Relaxed structures: P-3m1 La2O3(0001) on Fddd RuAl2(001)

4 cells of La2O3(0001) on 3 of RuAl2(001), with [2-1-10] along [010]; the film is strained by +3.7% and +1.5% in the plane and −3.4% along its normal. The learned potential PET-MAD placed the film on the substrate, for up to three pairs of terminations. DFT then relaxed up to 6 Å on each side of the interface, with the rest of the substrate held and the rest of the film rigid, and the same atoms of each slab alone.

The strained slab of P-3m1 La2O3(0001) alone (24 La and 36 O atoms), relaxed in r2SCAN+rVV10:
60
Lattice="6.8574 4.0471 0 -7.0114 4.0471 0 0 0 30.24" pbc="T T F"
O -2.553 5.465 7.19
O 0.876 7.486 7.209
O -2.52 1.49 7.593
O 0.911 3.515 7.589
La 2.159 1.405 7.872
La 5.581 3.423 7.872
La -1.436 3.574 7.952
La 1.994 5.593 7.962
O -3.783 3.65 9.272
O -0.37 5.662 9.272
O -0.046 1.221 9.434
O 3.386 3.233 9.422
La 1.02 3.32 10.756
La 4.454 5.347 10.756
La -2.548 5.454 10.794
La 0.88 7.481 10.793
O -1.321 3.377 11.296
O 2.108 5.402 11.283
O 2.156 1.4 11.473
O 5.587 3.425 11.472
O 0.992 3.373 13.188
O -2.514 5.397 13.188
O 4.421 5.397 13.188
O 0.915 7.42 13.188
La 2.175 1.372 13.805
La -1.331 3.396 13.805
La 5.604 3.396 13.805
La 2.098 5.419 13.805
O -0.128 1.352 15.239
O -3.634 3.376 15.239
O 3.301 3.376 15.239
O -0.205 5.399 15.239
La 1.003 3.36 16.672
La -2.503 5.384 16.672
La 4.432 5.384 16.672
La 0.926 7.407 16.672
O 2.184 1.358 17.291
O -1.322 3.382 17.291
O 5.612 3.382 17.291
O 2.107 5.405 17.291
O 1.004 3.358 19.051
O -2.502 5.382 19.051
O 4.433 5.382 19.051
O 0.927 7.406 19.051
La 2.188 1.352 19.685
La -1.318 3.376 19.685
La 5.617 3.376 19.685
La 2.111 5.399 19.685
O -0.121 1.346 21.109
O -3.627 3.369 21.109
O 3.308 3.369 21.109
O -0.198 5.393 21.109
La 1.084 3.255 22.6
La -2.422 5.278 22.6
La 4.513 5.278 22.6
La 1.007 7.302 22.6
O -1.265 3.3 23.163
O -4.77 5.323 23.163
O 2.164 5.323 23.163
O -1.342 7.347 23.163
